Relaxed point defects in GaInTe2 (R3m)

Each is one defect in a periodic cell, named by the atoms that it adds and removes. Nearby atoms may have rearranged, and its site needn't be the most stable one. Unless it was free, the lattice is the bulk crystal's, which may come from another functional.

One Te vacancy (Ga12In12Te23, charge -2), relaxed in r2SCAN+rVV10:
47
Lattice="-8.3664 2.4152 -8.7155 -2.0916 -8.4531 -8.7155 -10.458 1.2076 8.7155" pbc="T T T"
In -10.257 -5.485 -14.702
Te -12.662 -4.766 -13.264
Te -8.388 -0.041 -9.968
Te -4.216 -7.235 -9.928
Te -10.445 -3.652 -9.874
Te -6.287 -3.677 -9.888
Te -14.624 -3.615 -9.903
Ga -16.753 -4.889 -8.652
Ga -12.563 -4.838 -8.678
Ga -10.438 -1.202 -8.701
Ga -8.362 -4.855 -8.63
Ga -4.193 -4.877 -8.635
Ga -14.649 -1.234 -8.626
Ga -8.374 2.381 -8.602
In -12.504 -4.801 -6.071
In -6.274 -1.058 -6.148
In -10.369 -1.05 -6.089
In -8.332 -4.81 -6.023
In -4.178 -4.785 -6.014
In -16.909 -4.345 -6.046
In -18.786 -2.099 -5.971
In -14.632 -1.201 -5.998
Te -1.956 -3.726 -4.699
Te -10.409 -3.51 -4.652
Te -8.287 0.3 -4.731
Te -4.227 0.25 -4.746
Te -8.401 -7.277 -4.641
Te -14.552 -3.626 -4.581
Te -6.267 -3.461 -4.644
Te -16.851 -0.18 -4.616
Te -12.512 0.044 -4.616
Te -10.468 -6.12 -1.298
Te -4.202 -2.422 -1.177
Te -14.628 1.128 -1.247
Te -12.52 -2.483 -1.081
Te -8.42 -2.474 -1.095
Te -10.469 1.169 -1.118
Te -6.326 1.19 -1.14
Ga -16.752 -0.012 -0.039
Ga -4.173 0.004 0.014
Ga -12.595 -0.053 0.071
Ga -8.392 -0.068 0.104
Ga -10.472 -3.842 0.181
In -4.169 0.028 2.623
In -8.423 -0.144 2.714
In -12.59 -0.007 2.683
Te -10.471 1.22 4.082

One Ga vacancy (Ga11In12Te24, charge -3), relaxed in r2SCAN+rVV10:
47
Lattice="-8.3664 2.4152 -8.7155 -2.0916 -8.4531 -8.7155 -10.458 1.2076 8.7155" pbc="T T T"
In -10.509 -6.02 -15.883
Te -8.522 -4.921 -13.46
Te -12.436 -4.873 -13.376
Te -4.245 -7.204 -9.909
Te -10.458 -3.666 -9.858
Te -6.274 -3.639 -9.866
Te -14.595 -3.627 -9.842
Te -8.352 -0.032 -9.843
Ga -14.615 -1.195 -8.659
Ga -10.369 -1.217 -8.668
Ga -4.238 -4.912 -8.641
Ga -16.747 -4.771 -8.63
Ga -12.526 -4.843 -8.632
Ga -8.35 -4.833 -8.643
Ga -6.352 -1.237 -8.65
In -14.625 -1.19 -6.052
In -10.388 -1.179 -6.059
In -4.189 -4.889 -6.026
In -16.778 -4.789 -6.02
In -12.54 -4.821 -6.022
In -8.347 -4.822 -6.025
In -6.307 -1.199 -6.042
Te -8.351 0.147 -4.753
Te -8.349 -7.252 -4.594
Te -14.635 -3.599 -4.591
Te -10.445 -3.605 -4.587
Te -6.269 -3.621 -4.567
Te -2.09 -3.627 -4.596
Te -16.723 -0.014 -4.581
Te -12.529 0.017 -4.627
Te -4.192 0.011 -4.591
Te -10.402 -6.01 -1.11
Te -12.565 -2.434 -1.082
Te -8.359 -2.38 -1.128
Te -4.152 -2.395 -1.114
Te -14.663 1.214 -1.091
Te -10.488 1.189 -1.118
Te -6.315 1.206 -1.121
Ga -10.419 -3.678 0.085
Ga -12.583 -0.017 0.1
Ga -8.375 0.009 0.094
Ga -4.127 0.071 0.057
In -10.453 -3.686 2.695
In -12.557 0.003 2.704
In -8.364 -0.006 2.701
In -4.097 0.058 2.671
Te -10.456 1.215 4.153

One Ga vacancy (Ga11In12Te24, charge -2, atomic moments summing to 0.6 μB), loosely relaxed in r2SCAN+rVV10:
47
Lattice="-8.3664 2.4152 -8.7155 -2.0916 -8.4531 -8.7155 -10.458 1.2076 8.7155" pbc="T T T"
In -10.47 -6.05 -15.905
Te -12.382 -4.907 -13.58
Te -8.552 -4.936 -13.611
Te -10.46 -3.667 -9.887
Te -14.598 -3.62 -9.869
Te -6.3 -3.639 -9.915
Te -4.146 -7.253 -9.701
Te -8.361 0.052 -9.67
Ga -8.358 -4.831 -8.656
Ga -10.414 -1.254 -8.658
Ga -6.31 -1.256 -8.652
Ga -14.621 -1.202 -8.653
Ga -16.717 -4.789 -8.636
Ga -12.531 -4.833 -8.63
Ga -4.248 -4.846 -8.643
In -10.438 -1.23 -6.05
In -16.727 -4.816 -6.028
In -12.54 -4.818 -6.011
In -8.344 -4.819 -6.03
In -4.193 -4.816 -6.032
In -14.635 -1.205 -6.032
In -6.255 -1.234 -6.042
Te -8.352 0.174 -4.896
Te -8.354 -7.23 -4.562
Te -14.638 -3.612 -4.556
Te -10.437 -3.629 -4.555
Te -2.079 -3.613 -4.575
Te -16.727 -0.007 -4.561
Te -12.538 0.009 -4.608
Te -4.179 0.009 -4.564
Te -6.279 -3.627 -4.534
Te -8.345 -2.38 -1.153
Te -6.315 1.22 -1.164
Te -12.562 -2.418 -1.104
Te -4.164 -2.402 -1.116
Te -14.653 1.215 -1.116
Te -10.475 1.201 -1.121
Te -10.506 -6.059 -0.938
Ga -10.417 -3.628 0.078
Ga -12.575 -0.007 0.092
Ga -8.361 0.009 0.087
Ga -4.186 0.057 0.059
In -10.446 -3.626 2.683
In -12.555 0.008 2.701
In -8.349 0 2.704
In -4.173 0.031 2.666
Te -10.453 1.21 4.15

One In vacancy (Ga12In11Te24, charge -1), loosely relaxed in r2SCAN+rVV10:
47
Lattice="-8.3664 2.4152 -8.7155 -2.0916 -8.4531 -8.7155 -10.458 1.2076 8.7155" pbc="T T T"
Ga -10.463 -6.053 -15.824
Te -12.301 -4.956 -13.831
Te -8.64 -4.977 -13.81
Te -10.462 -3.655 -9.956
Te -6.3 -3.641 -9.98
Te -14.618 -3.613 -9.926
Te -4.043 -7.308 -9.573
Te -8.357 0.16 -9.574
Ga -16.727 -4.815 -8.71
Ga -12.54 -4.828 -8.685
Ga -8.364 -4.836 -8.732
Ga -4.218 -4.817 -8.711
Ga -14.622 -1.203 -8.696
Ga -10.433 -1.245 -8.732
Ga -6.282 -1.242 -8.726
In -16.72 -4.845 -6.1
In -12.552 -4.821 -6.058
In -8.36 -4.831 -6.104
In -4.181 -4.773 -6.098
In -14.643 -1.217 -6.069
In -10.488 -1.249 -6.126
In -6.223 -1.237 -6.114
Te -8.366 0.245 -5.119
Te -8.344 -7.228 -4.611
Te -14.663 -3.631 -4.6
Te -10.436 -3.628 -4.61
Te -6.295 -3.633 -4.606
Te -2.08 -3.604 -4.605
Te -16.746 -0.017 -4.609
Te -12.547 -0.006 -4.638
Te -4.175 0.004 -4.604
Te -12.548 -2.396 -1.183
Te -8.349 -2.397 -1.203
Te -4.18 -2.411 -1.192
Te -14.635 1.21 -1.207
Te -10.458 1.209 -1.182
Te -6.3 1.215 -1.247
Te -10.626 -6.125 -0.831
Ga -10.442 -3.625 0.013
Ga -12.559 0.005 0.034
Ga -8.349 0.007 0.03
Ga -4.199 0.033 -0.01
In -10.467 -3.598 2.62
In -4.212 -0.01 2.596
In -12.541 0.015 2.653
In -8.347 -0.005 2.655
Te -10.439 1.214 4.111

One In vacancy (Ga12In11Te24, charge -2, atomic moments summing to 0.7 μB), loosely relaxed in r2SCAN+rVV10:
47
Lattice="-8.3664 2.4152 -8.7155 -2.0916 -8.4531 -8.7155 -10.458 1.2076 8.7155" pbc="T T T"
Ga -10.468 -6.056 -15.783
Te -8.583 -4.952 -13.709
Te -12.361 -4.922 -13.704
Te -6.303 -3.637 -9.986
Te -10.464 -3.669 -9.944
Te -14.603 -3.618 -9.924
Te -4.111 -7.269 -9.718
Te -8.364 0.094 -9.689
Ga -4.249 -4.85 -8.718
Ga -16.733 -4.79 -8.705
Ga -12.538 -4.831 -8.68
Ga -8.356 -4.834 -8.727
Ga -14.612 -1.202 -8.703
Ga -10.409 -1.246 -8.728
Ga -6.323 -1.247 -8.725
In -16.733 -4.827 -6.096
In -12.545 -4.822 -6.059
In -8.349 -4.829 -6.098
In -4.191 -4.804 -6.106
In -14.631 -1.209 -6.08
In -10.449 -1.228 -6.122
In -6.248 -1.234 -6.114
Te -8.351 0.194 -4.999
Te -12.536 0.007 -4.656
Te -8.347 -7.233 -4.615
Te -14.651 -3.619 -4.609
Te -10.433 -3.623 -4.619
Te -6.288 -3.631 -4.601
Te -2.086 -3.613 -4.622
Te -16.735 -0.013 -4.62
Te -4.183 0.006 -4.614
Te -12.559 -2.419 -1.163
Te -8.342 -2.389 -1.204
Te -4.164 -2.4 -1.175
Te -14.651 1.212 -1.176
Te -10.476 1.203 -1.174
Te -6.321 1.216 -1.233
Te -10.556 -6.088 -0.948
Ga -10.423 -3.646 0.012
Ga -12.575 -0.01 0.035
Ga -8.36 0.006 0.03
Ga -4.179 0.063 -0.014
In -10.46 -3.622 2.619
In -12.559 0.007 2.648
In -4.184 0.017 2.592
In -8.347 -0.002 2.651
Te -10.452 1.202 4.098

One interstitial Te atom (Ga12In12Te25, charge -2), loosely relaxed in r2SCAN+rVV10:
49
Lattice="-8.3664 2.4152 -8.7155 -2.0916 -8.4531 -8.7155 -10.458 1.2076 8.7155" pbc="T T T"
In -10.335 -6.07 -14.675
Te -12.576 -4.811 -13.507
Te -8.286 -4.775 -13.265
Te -14.674 -3.834 -9.98
Te -10.335 -3.656 -9.923
Te -6.182 -3.733 -9.929
Te -8.526 0.159 -9.878
Te -3.808 -6.672 -9.402
Ga -6.503 -1.312 -8.824
Ga -16.717 -4.928 -8.715
Ga -8.268 -4.902 -8.693
Ga -12.475 -4.819 -8.743
Ga -10.511 -1.28 -8.693
Ga -20.778 -4.712 -8.539
Ga -14.86 -1.587 -8.534
In -6.456 -1.39 -6.239
In -8.293 -4.85 -6.076
In -16.733 -4.758 -6.13
In -12.52 -4.794 -6.129
In -10.437 -1.273 -6.094
In -14.834 -1.393 -5.957
In -4.188 -4.587 -5.843
Te -4.411 -0.023 -4.916
Te -8.234 -7.358 -4.803
Te -12.617 -0.024 -4.826
Te -10.428 -3.679 -4.617
Te -8.401 -0.056 -4.585
Te -16.823 0.014 -4.576
Te -14.614 -3.788 -4.508
Te -2.004 -3.511 -4.477
Te -6.38 -3.603 -4.425
Te -2.544 -0.72 -2.446
Te -10.383 -6.052 -1.2
Te -8.331 -2.497 -1.163
Te -12.451 -2.223 -1.174
Te -10.348 1.246 -1.221
Te -6.233 1.173 -1.224
Te -14.709 1.097 -1.102
Te -4.476 -2.87 -0.981
Ga -3.948 -0.101 -0.341
Ga -10.443 -3.622 0.016
Ga -8.285 -0.057 -0.002
Ga -12.442 0.125 0.024
Ga -14.479 -3.082 0.323
In -4.079 -0.075 2.292
In -10.556 -3.622 2.629
In -12.554 0.041 2.622
In -8.347 -0.033 2.594
Te -10.395 1.248 4.033

One interstitial Te atom (Ga12In12Te25, charge -1, atomic moments summing to 0.6 μB), loosely relaxed in r2SCAN+rVV10:
49
Lattice="-8.3664 2.4152 -8.7155 -2.0916 -8.4531 -8.7155 -10.458 1.2076 8.7155" pbc="T T T"
Ga -10.124 -6.12 -17.041
In -10.307 -6.211 -14.448
Te -12.587 -5.003 -13.308
Te -8.262 -4.794 -13.193
Te -6.349 -3.609 -10.07
Te -14.717 -3.792 -9.954
Te -10.434 -3.639 -9.981
Te -8.464 0.168 -9.894
Ga -8.353 -4.905 -8.817
Ga -12.532 -4.823 -8.77
Ga -6.473 -1.262 -8.808
Ga -10.495 -1.238 -8.756
Ga -14.76 -1.445 -8.672
Ga -16.728 -4.917 -8.627
Te -3.726 -6.664 -8.532
In -12.523 -4.855 -6.172
In -8.331 -4.912 -6.215
In -6.408 -1.43 -6.221
In -14.657 -1.324 -6.089
In -10.437 -1.278 -6.139
In -16.711 -4.83 -6.021
In -3.984 -4.861 -5.929
Te -8.259 -7.369 -4.877
Te -4.337 -0.131 -4.836
Te -12.548 0.003 -4.81
Te -6.284 -3.774 -4.669
Te -10.41 -3.719 -4.714
Te -16.701 -0.014 -4.661
Te -14.56 -3.706 -4.589
Te -8.367 -0.257 -4.514
Te -2 -3.537 -4.421
Te -2.567 0.487 -2.14
Te -12.347 -2.241 -1.353
Te -4.379 -2.797 -1.283
Te -6.438 1.132 -1.321
Te -10.475 1.246 -1.262
Te -8.407 -2.551 -1.159
Te -10.417 -6.069 -1.107
Te -14.719 1.141 -1.12
Ga -4.327 -0.272 -0.362
Ga -8.454 -0.077 -0.061
Ga -12.495 0.039 0.001
Ga -10.547 -3.631 0.084
Ga -14.522 -2.787 0.186
In -4.05 -0.052 2.275
In -8.351 -0.072 2.522
In -12.529 -0.057 2.612
In -10.514 -3.618 2.708
Te -10.384 1.191 3.989

One interstitial Ga atom (Ga13In12Te24, charge +3), loosely relaxed in r2SCAN+rVV10:
49
Lattice="-8.3664 2.4152 -8.7155 -2.0916 -8.4531 -8.7155 -10.458 1.2076 8.7155" pbc="T T T"
In -10.474 -6.051 -14.774
Te -8.353 -4.829 -13.36
Te -12.498 -4.793 -13.258
Te -4.174 -7.282 -9.969
Te -8.392 0.005 -9.954
Te -14.648 -3.629 -9.902
Te -10.456 -3.63 -9.908
Te -6.278 -3.633 -9.946
Ga -16.725 -4.903 -8.748
Ga -12.545 -4.837 -8.669
Ga -8.344 -4.821 -8.742
Ga -8.397 2.386 -8.671
Ga -10.262 -1.319 -8.572
Ga -14.854 -1.33 -8.547
In -4.15 -4.943 -6.202
In -6.343 -1.137 -6.195
In -8.552 -4.926 -6.107
In -12.546 -4.813 -6.053
In -16.682 -4.691 -6.114
In -10.403 -1.23 -5.966
In -14.685 -1.221 -5.948
Te -6.246 -3.617 -4.776
Te -2.144 -3.59 -4.678
Te -4.188 -0.062 -4.656
Te -8.401 -7.24 -4.559
Te -12.537 0.027 -4.647
Te -8.315 0.008 -4.558
Te -14.63 -3.657 -4.538
Te -10.464 -3.642 -4.536
Te -16.778 0.029 -4.54
Ga -4.222 -2.446 -3.361
Te -12.553 -2.394 -1.253
Te -14.625 1.19 -1.256
Te -8.376 -2.42 -1.196
Te -10.431 1.226 -1.211
Te -6.282 1.208 -1.186
Te -10.471 -6.053 -1.129
Te -4.2 -2.422 -0.691
Ga -14.623 -3.654 -0.089
Ga -16.732 0.009 -0.081
Ga -10.507 -3.595 -0.036
Ga -12.523 0.01 -0.043
Ga -8.375 -0.009 0.039
Ga -4.162 0.237 0.143
In -10.321 -3.661 2.594
In -12.463 0.059 2.561
In -8.365 -0.01 2.653
In -4.162 0.09 2.744
Te -10.445 1.222 4.109

One interstitial In atom (Ga12In13Te24, charge +3), relaxed in r2SCAN+rVV10:
49
Lattice="-8.3664 2.4152 -8.7155 -2.0916 -8.4531 -8.7155 -10.458 1.2076 8.7155" pbc="T T T"
In -10.473 -6.051 -14.771
Te -8.349 -4.819 -13.369
Te -12.477 -4.765 -13.243
Te -4.179 -7.298 -9.98
Te -6.296 -3.645 -9.953
Te -8.408 0.007 -9.968
Te -14.641 -3.622 -9.903
Te -10.462 -3.616 -9.913
Ga -16.725 -4.9 -8.757
Ga -12.541 -4.834 -8.668
Ga -8.365 -4.83 -8.742
Ga -8.4 2.383 -8.669
Ga -14.919 -1.367 -8.49
Ga -10.205 -1.344 -8.524
In -4.142 -4.957 -6.246
In -6.354 -1.126 -6.239
In -8.59 -4.95 -6.111
In -12.55 -4.808 -6.053
In -16.681 -4.676 -6.13
In -10.353 -1.251 -5.922
In -14.713 -1.238 -5.897
Te -6.273 -3.634 -4.88
Te -2.118 -3.599 -4.776
Te -4.179 -0.036 -4.756
Te -12.526 0.036 -4.688
Te -8.424 -7.239 -4.524
Te -14.635 -3.678 -4.52
Te -10.476 -3.661 -4.508
Te -16.797 0.033 -4.516
Te -8.276 0.016 -4.537
In -4.243 -2.463 -3.209
Te -12.545 -2.398 -1.285
Te -14.623 1.196 -1.282
Te -8.363 -2.419 -1.202
Te -10.414 1.237 -1.232
Te -6.276 1.201 -1.19
Te -10.478 -6.059 -1.14
Te -4.203 -2.418 -0.442
Ga -14.618 -3.657 -0.126
Ga -10.5 -3.597 -0.05
Ga -16.735 0.011 -0.119
Ga -12.514 0.012 -0.092
Ga -8.371 -0.009 0.041
Ga -4.158 0.307 0.192
In -12.45 0.063 2.502
In -10.302 -3.662 2.572
In -8.36 -0.019 2.657
In -4.164 0.145 2.788
Te -10.458 1.215 4.088

One interstitial In atom (Ga12In13Te24, charge +1), relaxed in r2SCAN+rVV10:
49
Lattice="-8.3664 2.4152 -8.7155 -2.0916 -8.4531 -8.7155 -10.458 1.2076 8.7155" pbc="T T T"
Ga -10.405 -6.012 -17.286
In -10.42 -6.016 -14.696
Te -12.533 -4.807 -13.295
Te -8.329 -4.779 -13.297
Te -14.665 -3.621 -9.894
Te -10.426 -3.599 -9.91
Te -6.279 -3.641 -9.932
Te -4.186 -7.229 -9.748
Te -8.281 -0.038 -9.693
Ga -16.757 -4.847 -8.724
Ga -12.531 -4.814 -8.735
Ga -8.351 -4.83 -8.663
Ga -4.215 -4.75 -8.644
Ga -14.754 -1.272 -8.589
Ga -10.446 -1.264 -8.572
Ga -6.153 -1.33 -8.601
In -4.293 -4.838 -6.057
In -16.748 -4.741 -6.125
In -12.543 -4.714 -6.14
In -8.365 -4.822 -6.043
In -6.282 -1.329 -6.012
In -14.683 -1.202 -5.982
In -10.453 -1.209 -5.976
Te -2.108 -3.588 -4.809
Te -4.17 0.04 -4.742
Te -8.405 -7.235 -4.592
Te -14.646 -3.657 -4.613
Te -10.469 -3.644 -4.588
Te -16.779 0.035 -4.569
Te -12.567 -0.001 -4.575
Te -8.322 -0.007 -4.596
Te -6.299 -3.667 -4.486
In -2.02 -1.232 -2.851
Te -10.49 -6.052 -1.205
Te -12.568 -2.451 -1.219
Te -8.364 -2.441 -1.228
Te -14.692 1.201 -1.236
Te -10.393 1.235 -1.245
Te -6.236 1.215 -1.185
Te -4.24 -2.46 -0.997
Ga -12.536 0.015 -0.176
Ga -10.452 -3.631 -0.013
Ga -8.333 -0.025 -0.024
Ga -4.224 0.007 0.142
In -12.576 0.041 2.39
In -10.385 -3.632 2.593
In -8.283 -0.051 2.576
In -4.189 0.018 2.74
Te -10.446 1.227 3.868

One interstitial In atom (Ga12In13Te24, charge +2, atomic moments summing to 0.6 μB), relaxed in r2SCAN+rVV10:
49
Lattice="-8.3664 2.4152 -8.7155 -2.0916 -8.4531 -8.7155 -10.458 1.2076 8.7155" pbc="T T T"
In -10.463 -6.048 -14.771
Te -8.345 -4.817 -13.373
Te -12.472 -4.763 -13.247
Te -4.187 -7.296 -9.956
Te -8.41 0.007 -9.953
Te -14.628 -3.595 -9.926
Te -10.477 -3.593 -9.931
Te -6.299 -3.645 -9.927
Ga -16.731 -4.852 -8.782
Ga -8.402 -4.851 -8.762
Ga -12.546 -4.819 -8.674
Ga -8.391 2.391 -8.67
Ga -14.903 -1.355 -8.483
Ga -10.209 -1.339 -8.505
In -8.592 -4.953 -6.154
In -4.147 -4.922 -6.212
In -16.7 -4.678 -6.17
In -6.334 -1.143 -6.209
In -12.561 -4.804 -6.057
In -14.714 -1.238 -5.888
In -10.345 -1.248 -5.909
Te -6.343 -3.67 -4.896
Te -2.052 -3.63 -4.793
Te -4.171 0.022 -4.784
Te -12.523 0.03 -4.666
Te -8.432 -7.232 -4.529
Te -14.655 -3.685 -4.533
Te -10.475 -3.669 -4.524
Te -16.803 0.027 -4.521
Te -8.269 0.024 -4.533
In -4.244 -2.469 -3.184
Te -12.538 -2.411 -1.274
Te -14.628 1.206 -1.272
Te -10.498 -6.068 -1.206
Te -8.336 -2.418 -1.226
Te -10.415 1.237 -1.217
Te -6.264 1.178 -1.212
Te -4.189 -2.408 -0.34
Ga -14.614 -3.654 -0.091
Ga -10.46 -3.625 -0.075
Ga -16.735 0.017 -0.089
Ga -12.522 0.005 -0.082
Ga -8.36 -0.017 0.035
Ga -4.163 0.301 0.217
In -10.297 -3.675 2.535
In -12.473 0.041 2.51
In -8.357 -0.028 2.652
In -4.166 0.141 2.809
Te -10.464 1.207 4.068

Te in place of one Ga atom (Ga11In12Te25, charge +1), relaxed in r2SCAN+rVV10:
48
Lattice="-8.3664 2.4152 -8.7155 -2.0916 -8.4531 -8.7155 -10.458 1.2076 8.7155" pbc="T T T"
In -10.449 -6.039 -15.001
Te -12.516 -4.873 -13.523
Te -8.409 -4.843 -13.519
Te -4.596 -6.957 -9.93
Te -10.493 -3.741 -9.863
Te -14.514 -3.646 -9.86
Te -6.311 -3.624 -9.918
Te -8.311 -0.48 -9.874
Ga -14.619 -1.195 -8.693
Ga -16.578 -4.86 -8.646
Ga -12.516 -4.916 -8.561
Ga -8.362 -4.827 -8.623
Ga -4.247 -4.701 -8.585
Ga -10.554 -1.351 -8.645
Ga -6.168 -1.329 -8.553
In -16.656 -4.848 -6.054
In -10.527 -1.255 -6.059
In -14.629 -1.189 -6.083
In -8.351 -4.815 -6.007
In -4.222 -4.745 -5.994
In -6.196 -1.285 -5.961
In -12.533 -4.864 -5.95
Te -8.377 0.049 -4.797
Te -8.351 -7.238 -4.559
Te -14.636 -3.576 -4.588
Te -2.078 -3.631 -4.573
Te -16.704 -0.009 -4.587
Te -12.557 0.009 -4.595
Te -10.445 -3.608 -4.543
Te -6.298 -3.647 -4.455
Te -4.176 0.028 -4.536
Te -10.062 -5.828 -1.251
Te -4.165 -2.409 -1.197
Te -8.32 -2.306 -1.182
Te -6.411 1.247 -1.162
Te -12.578 -2.404 -1.14
Te -14.647 1.18 -1.142
Te -10.503 1.189 -1.142
Ga -10.391 -3.494 0.048
Ga -4.354 -0.001 0.04
Ga -12.561 -0.008 0.098
Ga -8.426 0.051 0.128
In -10.433 -3.54 2.642
In -4.265 -0.029 2.632
In -12.548 0.013 2.72
In -8.384 0.024 2.74
Te -10.476 1.186 4.243
Te -10.476 1.195 8.205

Te in place of one In atom (Ga12In11Te25, charge +1), loosely relaxed in r2SCAN+rVV10:
48
Lattice="-8.3664 2.4152 -8.7155 -2.0916 -8.4531 -8.7155 -10.458 1.2076 8.7155" pbc="T T T"
Te -10.545 -6.072 -14.599
Te -8.304 -4.787 -13.378
Te -12.791 -4.585 -13.1
Te -6.286 -3.679 -9.936
Te -14.626 -3.605 -9.899
Te -10.448 -3.638 -9.896
Te -8.362 -0.021 -9.882
Te -4.155 -7.275 -9.823
Ga -20.823 -4.844 -8.684
Ga -16.709 -4.843 -8.738
Ga -12.541 -4.843 -8.68
Ga -8.366 -4.843 -8.65
Ga -4.188 -4.838 -8.679
Ga -14.636 -1.206 -8.652
Ga -10.459 -1.234 -8.68
In -6.176 -1.262 -6.179
In -16.67 -4.874 -6.138
In -12.553 -4.847 -6.073
In -4.219 -4.778 -6.069
In -10.485 -1.244 -6.077
In -8.366 -4.817 -6.042
In -14.63 -1.192 -6.035
Te -8.43 -7.231 -4.593
Te -14.654 -3.631 -4.617
Te -10.484 -3.638 -4.598
Te -6.292 -3.577 -4.588
Te -2.099 -3.606 -4.628
Te -8.27 -0.252 -4.59
Te -16.752 -0.011 -4.595
Te -12.517 0.014 -4.593
Te -4.194 0.006 -4.632
Te -10.422 -6.015 -1.206
Te -12.571 -2.418 -1.193
Te -8.344 -2.413 -1.196
Te -14.621 1.203 -1.246
Te -10.444 1.202 -1.188
Te -4.18 -2.396 -1.139
Te -6.259 1.195 -1.138
Ga -16.695 -0.041 -0.058
Ga -10.451 -3.602 -0.014
Ga -12.546 0 0.019
Ga -8.366 -0.015 0.048
Ga -4.17 0.001 0.115
In -10.472 -3.53 2.585
In -12.549 0.016 2.63
In -8.389 -0.004 2.653
In -4.193 0.047 2.729
Te -10.477 1.203 4.103

Ga in place of one Te atom (Ga13In12Te23, charge +1), loosely relaxed in r2SCAN+rVV10:
48
Lattice="-8.3664 2.4152 -8.7155 -2.0916 -8.4531 -8.7155 -10.458 1.2076 8.7155" pbc="T T T"
In -10.46 -6.032 -15.047
Te -12.475 -4.877 -13.394
Te -8.387 -4.948 -13.435
Te -4.333 -7.235 -9.925
Te -10.435 -3.663 -9.868
Te -14.491 -3.602 -9.94
Te -6.286 -3.647 -9.886
Te -8.433 -0.095 -9.885
Ga -16.685 -4.688 -8.897
Ga -14.617 -1.221 -8.664
Ga -6.285 -1.228 -8.689
Ga -12.504 -4.861 -8.632
Ga -4.222 -4.862 -8.649
Ga -8.355 -4.845 -8.627
Ga -10.491 -1.286 -8.616
In -16.72 -4.826 -6.256
In -14.629 -1.236 -6.051
In -6.268 -1.241 -6.085
In -12.539 -4.853 -6.015
In -8.368 -4.837 -6.003
In -4.212 -4.843 -6.04
In -10.475 -1.264 -6.001
Te -14.693 -3.669 -4.651
Te -8.363 0.057 -4.738
Te -4.197 0.05 -4.697
Te -6.278 -3.615 -4.566
Te -2.132 -3.638 -4.562
Te -16.694 -0.011 -4.561
Te -12.562 -0.031 -4.576
Te -8.409 -7.234 -4.502
Te -10.464 -3.677 -4.509
Ga -10.441 -6.573 -1.442
Te -12.555 -2.46 -1.156
Te -8.364 -2.389 -1.168
Te -14.623 1.177 -1.182
Te -10.456 1.194 -1.162
Te -6.303 1.21 -1.156
Te -4.178 -2.39 -1.113
Ga -12.574 -7.185 -0.27
Ga -12.531 0.028 0.081
Ga -8.364 0.049 0.093
Ga -4.247 0.01 0.118
Ga -10.443 -3.187 0.256
In -12.546 -0.023 2.699
In -8.363 -0.007 2.709
In -4.211 -0.007 2.74
In -10.455 -3.661 2.836
Te -10.454 1.189 4.17

Ga in place of one Te atom (Ga13In12Te23, charge -3), loosely relaxed in r2SCAN+rVV10:
48
Lattice="-8.3664 2.4152 -8.7155 -2.0916 -8.4531 -8.7155 -10.458 1.2076 8.7155" pbc="T T T"
In -10.393 -6.037 -15.018
Te -12.487 -4.871 -13.38
Te -8.371 -4.843 -13.365
Te -8.349 -0.049 -9.873
Te -4.173 -7.265 -9.831
Te -10.474 -3.651 -9.769
Te -6.32 -3.679 -9.811
Te -14.63 -3.636 -9.794
Ga -17.174 -4.632 -8.927
Ga -4.174 -4.867 -8.656
Ga -8.381 -4.854 -8.567
Ga -12.589 -4.835 -8.562
Ga -14.638 -1.22 -8.636
Ga -10.42 -1.172 -8.647
Ga -6.292 -1.24 -8.647
In -16.774 -4.811 -6.277
In -8.378 -4.849 -5.95
In -4.16 -4.835 -6.042
In -14.641 -1.215 -6.027
In -10.434 -1.166 -6.044
In -6.277 -1.214 -6.034
In -12.565 -4.828 -5.948
Te -2.056 -3.662 -4.599
Te -14.72 -3.64 -4.603
Te -6.258 -3.631 -4.558
Te -16.793 -0.059 -4.635
Te -12.548 0.005 -4.58
Te -4.188 0.044 -4.639
Te -8.349 0.055 -4.612
Te -8.346 -7.268 -4.487
Te -10.457 -3.57 -4.535
Ga -10.42 -6.044 -1.963
Te -12.594 -2.438 -1.156
Te -8.372 -2.397 -1.055
Te -4.182 -2.419 -1.142
Te -14.652 1.159 -1.089
Te -6.314 1.208 -1.077
Te -10.483 1.193 -1.05
Ga -12.065 -7.034 -0.247
Ga -10.489 -4.142 -0.234
Ga -12.604 -0.081 0.102
Ga -4.149 0.002 0.069
Ga -8.375 -0.021 0.16
In -10.491 -3.684 2.431
In -12.533 -0.015 2.707
In -4.188 0.007 2.675
In -8.375 0.004 2.776
Te -10.479 1.212 4.236

Ga in place of one Te atom (Ga13In12Te23, charge -2, atomic moments summing to 0.5 μB), loosely relaxed in r2SCAN+rVV10:
48
Lattice="-8.3664 2.4152 -8.7155 -2.0916 -8.4531 -8.7155 -10.458 1.2076 8.7155" pbc="T T T"
In -10.437 -6.055 -15.054
Te -8.378 -4.85 -13.482
Te -12.477 -4.873 -13.388
Te -4.257 -7.262 -9.874
Te -8.394 -0.1 -9.88
Te -10.458 -3.661 -9.797
Te -6.31 -3.669 -9.835
Te -14.567 -3.628 -9.843
Ga -16.955 -4.743 -8.935
Ga -4.181 -4.866 -8.667
Ga -6.28 -1.237 -8.665
Ga -12.553 -4.838 -8.571
Ga -8.367 -4.835 -8.566
Ga -14.644 -1.218 -8.648
Ga -10.447 -1.232 -8.606
In -16.742 -4.852 -6.285
In -4.172 -4.839 -6.054
In -6.263 -1.22 -6.05
In -12.55 -4.832 -5.955
In -14.652 -1.219 -6.036
In -10.449 -1.214 -5.997
In -8.378 -4.84 -5.945
Te -8.346 0.057 -4.653
Te -14.722 -3.653 -4.625
Te -2.039 -3.68 -4.639
Te -6.25 -3.625 -4.56
Te -16.802 -0.057 -4.646
Te -12.563 -0.006 -4.576
Te -4.199 0.043 -4.623
Te -8.369 -7.254 -4.474
Te -10.461 -3.61 -4.487
Ga -10.424 -6.037 -1.486
Te -12.604 -2.394 -1.158
Te -4.171 -2.412 -1.1
Te -8.327 -2.341 -1.124
Te -14.629 1.125 -1.146
Te -10.473 1.203 -1.068
Te -6.315 1.234 -1.09
Ga -12.307 -7.151 -0.28
Ga -10.457 -3.885 -0.247
Ga -12.58 -0.039 0.117
Ga -8.369 0.008 0.144
Ga -4.201 0.014 0.102
In -10.467 -3.659 2.411
In -12.543 -0.007 2.727
In -4.205 0.012 2.714
In -8.372 0.007 2.76
Te -10.47 1.207 4.227
